Relaxed structures from a DFT study of the reaction O-WF5* + GeH4 → O-WHF4* + GeH3F (ligand swap with a co-reactant; following O-H* + WF6 → O-WF5* + HF; the grafted W is bonded to one O of the surface) on α-cristobalite SiO2(101) with 4.9 single silanols per nm²

They can include metastable forms and reference structures, such as a clean host or a free molecule. Learned potentials proposed many of the starting structures, and made any amorphous part.

A slab (5 F, 1 Ge, 19 H, 64 O, 32 Si and 1 W atoms), relaxed in r2SCAN+rVV10 with the first 40 atoms held:
122
Lattice="12.8567 0 0 -2.0524 12.6918 0 0 0 25" pbc="T T F"
H 7.08 2.814 6
H 3.353 5.987 6
H -0.375 9.16 6
H 8.755 12.333 6
H 1.73 0.184 6.474
H 10.859 3.357 6.474
H 7.132 6.53 6.474
H 3.405 9.703 6.474
O 5.86 1.102 7.332
O 2.133 4.275 7.332
O 11.262 7.448 7.332
O 7.535 10.621 7.332
Si 6.589 2.542 7.355
Si 2.862 5.715 7.355
Si -0.866 8.888 7.355
Si 8.264 12.061 7.355
Si 2.254 0.294 7.843
O 9.266 0.518 7.774
Si 11.383 3.467 7.843
O 5.539 3.691 7.774
Si 7.656 6.64 7.843
O 1.812 6.864 7.774
Si 3.929 9.813 7.843
O 10.942 10.037 7.774
O 0 2.816 7.898
O 9.129 5.989 7.898
O 5.402 9.162 7.898
O 1.675 12.335 7.898
Si 5.232 0.017 8.345
O 2.383 1.84 8.29
Si 1.505 3.19 8.345
O 11.512 5.013 8.29
Si 10.634 6.363 8.345
O 7.785 8.186 8.29
Si 6.907 9.536 8.345
O 4.058 11.358 8.29
O 7.806 2.577 8.414
O 4.078 5.75 8.414
O 0.351 8.923 8.414
O 9.48 12.096 8.414
Si 9.109 1.722 8.847
Si 10.775 11.236 8.849
O 10.409 2.677 8.864
Si 5.378 4.892 8.853
O 6.68 5.848 8.863
Si 1.649 8.064 8.855
O 2.952 9.021 8.865
O -0.774 12.187 8.866
O 5.248 0.636 9.838
O 1.542 3.826 9.827
O 10.672 7.018 9.816
O 6.91 10.169 9.832
O 8.942 1.144 10.347
O 5.198 4.31 10.349
O 10.527 10.657 10.334
O 1.454 7.49 10.352
O 0.156 2.117 11.245
O 9.234 5.333 11.207
Si 4.595 0.39 11.291
Si 0.9 3.554 11.279
Si 10.013 6.752 11.258
O 5.505 8.502 11.296
Si 6.293 9.911 11.298
O 1.767 11.665 11.284
O -0.144 4.737 11.625
O 8.986 7.943 11.613
O 3.592 1.597 11.652
O 5.275 11.119 11.673
Si 11.076 10.815 11.847
Si 9.471 1.372 11.86
Si 5.704 4.514 11.875
Si 1.951 7.662 11.886
O -0.314 10.155 11.948
O 10.928 0.734 12.101
O 7.183 3.901 12.085
O 3.426 7.046 12.081
O 9.583 2.933 12.237
Si 8.722 4.295 12.345
O 5.818 6.075 12.26
O 2.058 9.221 12.304
Si 1.191 10.582 12.348
O -1.619 12.371 12.252
O 5.786 0.419 12.397
Si 12.482 1.071 12.372
O 2.062 3.591 12.405
O 11.178 6.754 12.379
Si 4.958 7.436 12.399
O 7.475 9.95 12.396
Si 5.093 12.32 12.72
O 8.41 0.607 12.817
Si 3.385 2.742 12.785
O 4.671 3.719 12.832
Si -0.371 5.88 12.753
O 0.913 6.859 12.833
Si 8.775 9.062 12.767
O 10.062 10.041 12.84
O -0.164 1.735 13.842
O 8.932 4.981 13.81
O 1.283 11.293 13.801
O 5.077 8.067 13.885
H 0.723 1.662 14.219
O 3.052 2.086 14.231
H 9.829 4.929 14.168
O -0.748 5.189 14.178
O 8.433 8.351 14.186
O 4.901 11.686 14.235
H 8.747 7.451 14.326
H 5.954 8.164 14.274
H -0.314 4.361 14.406
H 3.643 1.421 14.601
H 1.545 10.756 14.554
H 6.951 2.496 14.662
H 6.213 4.792 15.264
F 3.13 10.221 15.636
F 5.13 0.116 15.725
Ge 6.653 3.445 15.815
W 4.409 11.528 15.991
F 5.64 10.2 16.315
F 7.656 0.144 16.499
H 5.536 2.854 16.665
H 7.902 3.615 16.665
F 3.867 11.47 17.761

A slab (5 F, 1 Ge, 19 H, 64 O, 32 Si and 1 W atoms), relaxed in r2SCAN+rVV10 with the first 40 atoms held:
122
Lattice="12.8567 0 0 -2.0524 12.6918 0 0 0 25" pbc="T T F"
H 7.08 2.814 6
H 3.353 5.987 6
H -0.375 9.16 6
H 8.755 12.333 6
H 1.73 0.184 6.474
H 10.859 3.357 6.474
H 7.132 6.53 6.474
H 3.405 9.703 6.474
O 5.86 1.102 7.332
O 2.133 4.275 7.332
O 11.262 7.448 7.332
O 7.535 10.621 7.332
Si 6.589 2.542 7.355
Si 2.862 5.715 7.355
Si -0.866 8.888 7.355
Si 8.264 12.061 7.355
Si 2.254 0.294 7.843
O 9.266 0.518 7.774
Si 11.383 3.467 7.843
O 5.539 3.691 7.774
Si 7.656 6.64 7.843
O 1.812 6.864 7.774
Si 3.929 9.813 7.843
O 10.942 10.037 7.774
O 0 2.816 7.898
O 9.129 5.989 7.898
O 5.402 9.162 7.898
O 1.675 12.335 7.898
Si 5.232 0.017 8.345
O 2.383 1.84 8.29
Si 1.505 3.19 8.345
O 11.512 5.013 8.29
Si 10.634 6.363 8.345
O 7.785 8.186 8.29
Si 6.907 9.536 8.345
O 4.058 11.358 8.29
O 7.806 2.577 8.414
O 4.078 5.75 8.414
O 0.351 8.923 8.414
O 9.48 12.096 8.414
Si 9.109 1.722 8.846
Si 10.776 11.236 8.85
O 10.409 2.677 8.864
Si 5.378 4.892 8.854
O 6.679 5.849 8.863
Si 1.649 8.064 8.854
O 2.952 9.021 8.865
O -0.774 12.188 8.866
O 5.249 0.634 9.839
O 1.539 3.825 9.827
O 10.665 7.016 9.817
O 6.916 10.169 9.83
O 8.936 1.147 10.346
O 10.535 10.656 10.335
O 5.202 4.31 10.351
O 1.451 7.492 10.351
O 9.223 5.335 11.209
Si 4.593 0.392 11.292
O 0.153 2.121 11.252
Si 0.897 3.559 11.28
Si 10.004 6.752 11.26
O 5.5 8.505 11.288
Si 6.29 9.912 11.291
O 1.758 11.671 11.286
O 3.596 1.605 11.649
O -0.146 4.742 11.625
O 8.978 7.942 11.618
O 5.276 11.126 11.652
Si 9.464 1.378 11.858
Si 5.702 4.516 11.881
Si 1.949 7.666 11.884
Si 11.077 10.817 11.851
O -0.313 10.162 11.967
O 10.92 0.737 12.091
O 7.177 3.9 12.105
O 3.423 7.047 12.077
O 9.581 2.938 12.237
O 5.815 6.079 12.259
O 2.06 9.224 12.302
O -1.626 12.374 12.253
O 5.78 0.412 12.404
Si 12.473 1.072 12.372
O 2.06 3.598 12.404
Si 8.718 4.299 12.354
O 11.171 6.755 12.379
Si 4.954 7.44 12.394
O 7.466 9.951 12.395
Si 1.195 10.587 12.356
Si 5.093 12.317 12.712
O 8.399 0.618 12.815
Si 3.382 2.747 12.784
O 4.667 3.725 12.839
Si -0.375 5.886 12.752
O 0.909 6.865 12.832
Si 8.769 9.067 12.768
O 10.059 10.04 12.836
O -0.185 1.727 13.849
O 8.932 4.985 13.815
O 1.307 11.296 13.809
O 5.068 8.077 13.877
H 0.701 1.65 14.228
O 3.038 2.081 14.224
H 9.828 4.932 14.173
O -0.749 5.2 14.18
O 8.428 8.371 14.194
O 4.921 11.655 14.216
H 5.942 8.191 14.268
H -0.299 4.384 14.423
H 8.758 7.481 14.355
H 3.627 1.412 14.588
H 1.581 10.759 14.559
H 8.3 11.903 14.62
H 10.582 11.64 15.555
F 3.141 10.257 15.677
F 5.299 0.155 15.81
Ge 9.124 11.91 15.9
W 4.508 11.484 15.991
F 5.669 10.076 16.229
F 7.868 0.003 16.46
H 11.056 0.572 16.578
H 8.613 10.823 16.832
F 4.049 11.43 17.784

A slab (5 F, 1 Ge, 19 H, 64 O, 32 Si and 1 W atoms), relaxed in r2SCAN+rVV10 with the first 40 atoms held:
122
Lattice="12.8567 0 0 -2.0524 12.6918 0 0 0 25" pbc="T T F"
H 7.08 2.814 6
H 3.353 5.987 6
H -0.375 9.16 6
H 8.755 12.333 6
H 1.73 0.184 6.474
H 10.859 3.357 6.474
H 7.132 6.53 6.474
H 3.405 9.703 6.474
O 5.86 1.102 7.332
O 2.133 4.275 7.332
O 11.262 7.448 7.332
O 7.535 10.621 7.332
Si 6.589 2.542 7.355
Si 2.862 5.715 7.355
Si -0.866 8.888 7.355
Si 8.264 12.061 7.355
Si 2.254 0.294 7.843
O 9.266 0.518 7.774
Si 11.383 3.467 7.843
O 5.539 3.691 7.774
Si 7.656 6.64 7.843
O 1.812 6.864 7.774
Si 3.929 9.813 7.843
O 10.942 10.037 7.774
O 0 2.816 7.898
O 9.129 5.989 7.898
O 5.402 9.162 7.898
O 1.675 12.335 7.898
Si 5.232 0.017 8.345
O 2.383 1.84 8.29
Si 1.505 3.19 8.345
O 11.512 5.013 8.29
Si 10.634 6.363 8.345
O 7.785 8.186 8.29
Si 6.907 9.536 8.345
O 4.058 11.358 8.29
O 7.806 2.577 8.414
O 4.078 5.75 8.414
O 0.351 8.923 8.414
O 9.48 12.096 8.414
Si 9.109 1.721 8.848
Si 10.774 11.236 8.848
O 10.409 2.677 8.864
Si 5.378 4.892 8.854
O 6.679 5.849 8.863
Si 1.649 8.065 8.855
O 2.953 9.021 8.865
O -0.774 12.186 8.866
O 5.253 0.636 9.837
O 1.533 3.827 9.827
O 10.668 7.016 9.816
O 6.918 10.168 9.832
O 10.519 10.653 10.33
O 8.944 1.147 10.35
O 5.202 4.308 10.351
O 1.453 7.499 10.354
O 0.157 2.108 11.244
O 9.231 5.329 11.209
Si 4.602 0.384 11.289
Si 0.896 3.549 11.28
Si 10.01 6.748 11.258
O 5.518 8.498 11.293
Si 6.3 9.909 11.296
O 1.783 11.653 11.277
O 3.594 1.587 11.648
O -0.156 4.72 11.641
O 8.984 7.938 11.616
O 5.281 11.118 11.661
Si 11.073 10.812 11.84
Si 9.468 1.371 11.867
Si 5.701 4.508 11.881
Si 1.952 7.666 11.888
O -0.316 10.151 11.93
O 10.925 0.735 12.111
O 7.179 3.897 12.103
O 3.43 7.057 12.074
O 9.579 2.932 12.247
O -1.623 12.366 12.247
O 5.812 6.07 12.265
O 2.041 9.219 12.329
Si 1.183 10.587 12.343
O 5.788 0.412 12.4
Si 12.482 1.067 12.374
O 2.064 3.588 12.399
Si 8.72 4.296 12.354
O 11.181 6.754 12.373
Si 4.962 7.438 12.397
O 7.478 9.948 12.4
Si 5.094 12.309 12.721
O 8.405 0.604 12.821
Si 3.382 2.733 12.78
O 4.669 3.71 12.836
Si -0.372 5.879 12.754
O 0.926 6.837 12.826
Si 8.778 9.059 12.77
O 10.065 10.037 12.84
O -0.154 1.724 13.845
O 8.932 4.991 13.812
O 1.267 11.351 13.771
O 5.076 8.071 13.881
H 0.745 1.676 14.198
O 3.034 2.066 14.219
H 9.829 4.939 14.171
O -0.757 5.222 14.195
O 8.446 8.35 14.192
O 4.902 11.648 14.221
H 8.746 7.445 14.325
H 5.949 8.181 14.275
H -0.569 8.662 14.405
H -0.295 4.423 14.467
H 3.596 1.361 14.56
H 1.226 10.831 14.579
F 3.128 10.09 15.515
F 3.082 12.686 15.776
Ge -0.343 8.618 15.908
W 4.393 11.371 15.959
F 5.633 10.033 16.21
H 0.647 7.522 16.255
H 0.23 9.965 16.344
H 11.188 8.397 16.615
F 5.596 12.63 16.566
F 3.835 11.196 17.718

A slab (5 F, 1 Ge, 19 H, 64 O, 32 Si and 1 W atoms), relaxed in r2SCAN+rVV10 with the first 40 atoms held:
122
Lattice="12.8567 0 0 -2.0524 12.6918 0 0 0 25" pbc="T T F"
H 7.08 2.814 6
H 3.353 5.987 6
H -0.375 9.16 6
H 8.755 12.333 6
H 1.73 0.184 6.474
H 10.859 3.357 6.474
H 7.132 6.53 6.474
H 3.405 9.703 6.474
O 5.86 1.102 7.332
O 2.133 4.275 7.332
O 11.262 7.448 7.332
O 7.535 10.621 7.332
Si 6.589 2.542 7.355
Si 2.862 5.715 7.355
Si -0.866 8.888 7.355
Si 8.264 12.061 7.355
Si 2.254 0.294 7.843
O 9.266 0.518 7.774
Si 11.383 3.467 7.843
O 5.539 3.691 7.774
Si 7.656 6.64 7.843
O 1.812 6.864 7.774
Si 3.929 9.813 7.843
O 10.942 10.037 7.774
O 0 2.816 7.898
O 9.129 5.989 7.898
O 5.402 9.162 7.898
O 1.675 12.335 7.898
Si 5.232 0.017 8.345
O 2.383 1.84 8.29
Si 1.505 3.19 8.345
O 11.512 5.013 8.29
Si 10.634 6.363 8.345
O 7.785 8.186 8.29
Si 6.907 9.536 8.345
O 4.058 11.358 8.29
O 7.806 2.577 8.414
O 4.078 5.75 8.414
O 0.351 8.923 8.414
O 9.48 12.096 8.414
Si 9.109 1.722 8.846
Si 10.775 11.236 8.849
O 10.408 2.678 8.865
Si 5.378 4.892 8.853
O 6.68 5.848 8.863
Si 1.649 8.064 8.854
O 2.952 9.021 8.864
O -0.774 12.188 8.866
O 5.248 0.638 9.837
O 1.54 3.825 9.828
O 10.67 7.017 9.818
O 6.909 10.173 9.831
O 8.943 1.139 10.344
O 5.201 4.308 10.348
O 10.529 10.651 10.331
O 1.457 7.488 10.351
O 9.239 5.334 11.214
Si 4.598 0.395 11.291
O 0.156 2.122 11.255
Si 0.903 3.558 11.284
Si 10.016 6.753 11.263
O 5.517 8.501 11.298
Si 6.298 9.913 11.298
O 1.771 11.669 11.286
O -0.137 4.743 11.634
O 8.991 7.944 11.621
O 3.596 1.601 11.656
O 5.276 11.115 11.679
Si 11.087 10.813 11.841
Si 9.479 1.365 11.855
Si 5.713 4.512 11.873
Si 1.962 7.664 11.882
O -0.304 10.15 11.94
O 10.934 0.724 12.094
O 7.19 3.894 12.079
O 3.436 7.044 12.076
O 9.594 2.927 12.227
O -1.606 12.37 12.238
Si 8.73 4.286 12.345
O 5.83 6.073 12.254
O 2.074 9.223 12.296
Si 1.2 10.58 12.346
O 5.792 0.425 12.394
Si 12.487 1.064 12.372
O 2.066 3.594 12.408
O 11.183 6.758 12.382
Si 4.969 7.432 12.397
O 7.483 9.959 12.392
Si 5.096 12.323 12.72
O 8.417 0.604 12.817
Si 3.392 2.748 12.788
O 4.68 3.723 12.833
Si -0.362 5.891 12.757
O 0.925 6.867 12.835
Si 8.782 9.071 12.768
O 10.075 10.042 12.839
O 8.939 4.954 13.816
O 1.285 11.281 13.802
O -0.166 1.707 13.851
O 5.086 8.058 13.885
H 0.719 1.633 14.229
O 3.062 2.097 14.237
H 9.834 4.892 14.179
O -0.735 5.217 14.191
O 8.426 8.377 14.192
O 4.899 11.698 14.239
H 5.964 8.156 14.271
H 8.803 7.513 14.384
H -0.241 4.442 14.472
H 3.676 1.465 14.628
H 1.556 10.747 14.554
H 6.938 2.529 14.665
H 6.23 4.84 15.244
F 5.128 0.204 15.665
F 3.115 10.299 15.697
Ge 6.655 3.494 15.808
W 4.396 11.618 15.998
F 5.61 10.296 16.391
F 7.652 0.245 16.452
H 5.531 2.927 16.666
H 7.906 3.656 16.655
F 3.84 11.655 17.764

A slab (4 F, 16 H, 64 O, 32 Si and 1 W atoms), relaxed in r2SCAN+rVV10 with the first 40 atoms held:
117
Lattice="12.8567 0 0 -2.0524 12.6918 0 0 0 25" pbc="T T F"
H 7.08 2.814 6
H 3.353 5.987 6
H -0.375 9.16 6
H 8.755 12.333 6
H 1.73 0.184 6.474
H 10.859 3.357 6.474
H 7.132 6.53 6.474
H 3.405 9.703 6.474
O 5.86 1.102 7.332
O 2.133 4.275 7.332
O 11.262 7.448 7.332
O 7.535 10.621 7.332
Si 6.589 2.542 7.355
Si 2.862 5.715 7.355
Si -0.866 8.888 7.355
Si 8.264 12.061 7.355
Si 2.254 0.294 7.843
O 9.266 0.518 7.774
Si 11.383 3.467 7.843
O 5.539 3.691 7.774
Si 7.656 6.64 7.843
O 1.812 6.864 7.774
Si 3.929 9.813 7.843
O 10.942 10.037 7.774
O 0 2.816 7.898
O 9.129 5.989 7.898
O 5.402 9.162 7.898
O 1.675 12.335 7.898
Si 5.232 0.017 8.345
O 2.383 1.84 8.29
Si 1.505 3.19 8.345
O 11.512 5.013 8.29
Si 10.634 6.363 8.345
O 7.785 8.186 8.29
Si 6.907 9.536 8.345
O 4.058 11.358 8.29
O 7.806 2.577 8.414
O 4.078 5.75 8.414
O 0.351 8.923 8.414
O 9.48 12.096 8.414
Si 9.105 1.718 8.855
O 10.408 2.673 8.864
Si 5.378 4.89 8.851
O 6.678 5.849 8.863
Si 1.652 8.065 8.856
O 2.951 9.025 8.863
Si 10.78 11.239 8.851
O -0.773 12.193 8.865
O 5.24 0.684 9.807
O 1.525 3.82 9.831
O 10.658 7.009 9.821
O 6.898 10.186 9.824
O 5.196 4.282 10.335
O 8.917 1.145 10.357
O 1.481 7.5 10.36
O 10.585 10.672 10.352
Si 4.571 0.46 11.248
O 9.211 5.348 11.242
O 1.74 11.728 11.245
O 0.065 2.175 11.264
Si 0.858 3.59 11.278
Si 9.991 6.768 11.266
O 5.476 8.536 11.282
Si 6.259 9.948 11.286
O 3.551 1.656 11.595
O -0.143 4.812 11.609
O 8.976 7.978 11.599
O 5.237 11.153 11.65
Si 9.408 1.36 11.888
Si 5.686 4.518 11.862
Si 1.962 7.708 11.897
Si 11.071 10.872 11.883
O 10.871 0.729 12.129
O 7.155 3.901 12.116
O -0.306 10.264 12.104
O 5.811 6.088 12.182
O 3.427 7.093 12.152
O 5.761 0.499 12.338
O 9.538 2.925 12.256
O 2.078 9.284 12.255
Si 1.239 10.645 12.342
O -1.652 12.436 12.274
Si 12.412 1.12 12.39
O 2.008 3.598 12.418
Si 8.695 4.299 12.373
O 11.156 6.796 12.387
Si 4.981 7.456 12.397
O 7.449 9.985 12.378
Si 8.75 9.101 12.748
Si 5.008 12.327 12.73
Si 3.354 2.771 12.764
O 4.631 3.758 12.825
Si -0.377 5.941 12.751
O 0.894 6.938 12.836
O 10.035 10.083 12.838
O 8.351 0.589 12.851
O 8.905 4.977 13.838
O 1.542 11.296 13.829
O -0.245 1.782 13.863
O 5.218 8.037 13.882
H 1.075 12.112 14.047
H 0.638 1.727 14.248
O 3.05 2.045 14.183
H 9.8 4.924 14.201
O -0.739 5.24 14.174
H 6.127 8.146 14.19
O 8.39 8.39 14.164
O 4.638 11.648 14.179
H -0.27 4.437 14.42
H 8.774 7.528 14.354
H 3.791 1.665 14.683
F 3.187 9.604 15.108
F 4.979 0.463 15.227
W 3.505 11.344 15.613
H 4.841 10.526 16.226
F 1.909 11.141 16.532
F 4.088 12.245 17.127

A slab (4 F, 16 H, 64 O, 32 Si and 1 W atoms), relaxed in r2SCAN+rVV10 with the first 40 atoms held:
117
Lattice="12.8567 0 0 -2.0524 12.6918 0 0 0 25" pbc="T T F"
H 7.08 2.814 6
H 3.353 5.987 6
H -0.375 9.16 6
H 8.755 12.333 6
H 1.73 0.184 6.474
H 10.859 3.357 6.474
H 7.132 6.53 6.474
H 3.405 9.703 6.474
O 5.86 1.102 7.332
O 2.133 4.275 7.332
O 11.262 7.448 7.332
O 7.535 10.621 7.332
Si 6.589 2.542 7.355
Si 2.862 5.715 7.355
Si -0.866 8.888 7.355
Si 8.264 12.061 7.355
Si 2.254 0.294 7.843
O 9.266 0.518 7.774
Si 11.383 3.467 7.843
O 5.539 3.691 7.774
Si 7.656 6.64 7.843
O 1.812 6.864 7.774
Si 3.929 9.813 7.843
O 10.942 10.037 7.774
O 0 2.816 7.898
O 9.129 5.989 7.898
O 5.402 9.162 7.898
O 1.675 12.335 7.898
Si 5.232 0.017 8.345
O 2.383 1.84 8.29
Si 1.505 3.19 8.345
O 11.512 5.013 8.29
Si 10.634 6.363 8.345
O 7.785 8.186 8.29
Si 6.907 9.536 8.345
O 4.058 11.358 8.29
O 7.806 2.577 8.414
O 4.078 5.75 8.414
O 0.351 8.923 8.414
O 9.48 12.096 8.414
Si 9.11 1.722 8.845
Si 10.773 11.235 8.848
O 10.409 2.678 8.864
Si 5.378 4.892 8.853
O 6.679 5.849 8.862
Si 1.65 8.064 8.859
O 2.952 9.023 8.863
O -0.774 12.185 8.867
O 5.236 0.622 9.844
O 1.548 3.833 9.823
O 10.671 7.018 9.816
O 6.915 10.178 9.828
O 8.947 1.144 10.346
O 5.209 4.301 10.347
O 10.496 10.654 10.324
O 1.474 7.496 10.361
O 0.179 2.121 11.243
O 9.225 5.347 11.211
Si 4.612 0.403 11.315
Si 0.911 3.564 11.277
Si 10.014 6.759 11.261
O 5.502 8.524 11.292
Si 6.3 9.925 11.293
O 1.815 11.669 11.393
O -0.139 4.741 11.623
O 8.993 7.954 11.619
O 3.614 1.614 11.672
O 5.292 11.142 11.667
Si 9.5 1.385 11.85
Si 11.08 10.808 11.825
Si 5.717 4.52 11.872
Si 1.959 7.679 11.9
O -0.316 10.132 11.863
O 10.952 0.742 12.086
O 7.191 3.899 12.103
O 3.437 7.069 12.114
O 9.606 2.947 12.216
O 5.834 6.087 12.227
O -1.6 12.364 12.22
Si 8.732 4.3 12.349
O 2.056 9.234 12.322
O 5.829 0.464 12.397
Si 12.51 1.064 12.361
O 2.074 3.609 12.401
O 11.18 6.754 12.381
Si 4.977 7.447 12.397
O 7.482 9.966 12.39
Si 1.146 10.57 12.391
Si 5.128 12.35 12.706
O 8.449 0.625 12.826
Si 3.397 2.768 12.797
O 4.683 3.746 12.843
Si -0.364 5.885 12.751
O 0.92 6.86 12.833
Si 8.782 9.08 12.766
O 10.074 10.048 12.84
O -0.135 1.71 13.838
O 8.946 4.965 13.819
O 5.159 8.064 13.885
O 0.947 11.143 13.879
H 0.748 1.624 14.219
O 3.06 2.124 14.245
H 9.849 4.928 14.163
O -0.741 5.192 14.176
H 6.063 8.137 14.216
O 8.408 8.383 14.186
O 4.925 11.698 14.225
H -0.278 4.385 14.421
H 8.802 7.528 14.389
H 1.631 11.569 14.406
H 3.703 1.545 14.674
F 4.797 0.026 15.323
H 6.784 0.797 15.806
W 4.357 11.836 15.947
F 3.093 10.48 16.09
F 5.964 11.194 16.539
F 4.051 12.381 17.685

A molecule (1 F, 1 Ge and 3 H atoms), relaxed in r2SCAN+rVV10:
5
pbc="F F F"
F -0.358 -1.528 0.481
Ge 0.021 0.091 -0.029
H -1.073 0.487 -1.007
H 1.393 0.012 -0.68
H 0.017 0.938 1.234
